Relaxed surfaces of Th3As4 (I-43d)

Miller indices refer to the conventional cell with roughly a = 8.9 Å. A slab's termination, or an adsorbate's site, needn't be the most stable one. Unless it was free, the lattice is the bulk crystal's, which may come from another functional.

A (411) slab (40 As and 30 Th atoms), relaxed in r2SCAN with the first 28 atoms held:
70
Lattice="12.5922 0 0 -6.2961 13.356 0 0 0 26.6991" pbc="T T F"
Th -2.361 8.162 11.35
As 6.296 13.308 11.544
As 3.148 1.07 11.939
Th 0.787 2.968 11.874
As -0.981 5.425 12.007
As 2.167 12.103 12.007
Th 1.574 7.049 12.137
Th 8.657 4.452 12.399
As 0 9.598 12.593
Th -0.787 12.614 12.924
As -3.148 10.716 12.988
As 7.277 1.715 13.057
As 4.129 8.393 13.057
Th 4.722 3.339 13.186
Th 10.231 0.742 13.448
As 6.296 5.888 13.642
As -3.148 7.006 14.038
Th 7.083 8.904 13.973
As 2.167 4.683 14.106
As 5.315 11.361 14.106
Th -4.722 12.985 14.235
Th 2.361 10.388 14.498
As 0 2.178 14.692
Th -0.787 5.194 15.022
As 9.444 3.296 15.087
As 4.129 0.973 15.155
As 0.981 7.651 15.155
Th -1.574 9.275 15.285
As 2.004 0.069 8.072
As 3.297 12.345 8.825
Th 11.947 0.753 8.877
As 0.797 3.332 8.898
As -1.759 9.707 8.856
As -0.335 7.714 9.148
Th -1.554 4.993 9.248
Th 3.657 2.22 9.361
Th 0.958 10.357 9.75
As 3.206 8.424 9.936
As -0.93 12.921 9.875
As 8.5 6.075 9.95
Th 7.819 1.008 10.207
Th -3.711 11.72 10.22
As 6.216 3.557 10.405
As 10.337 2.468 10.847
Th 5.513 6.603 10.808
As 3.101 4.742 10.917
As 7.202 9.19 10.907
Th 4.678 10.696 11.101
Th 3.99 6.719 15.711
As -0.026 11.787 15.676
Th 6.97 1.507 16.045
Th 7.848 5.632 16.112
As -4.107 10.622 16.186
As 5.405 3.997 16.272
As 3.225 13.055 16.379
Th 2.477 3.167 16.641
Th 5.55 11.012 16.939
As 6.416 8.078 16.964
Th 11.294 1.942 17.175
As -2.216 6.784 17.266
As 3.055 9.385 17.36
As 1.067 0.26 17.5
Th -2.354 12.597 17.549
As -0.074 4.386 17.797
Th 0.711 7.302 17.993
As 2.976 5.621 18.171
Th 1.346 11.595 18.196
Th -3.737 8.828 18.359
As -1.052 9.938 18.573
As 6.156 0.621 18.73
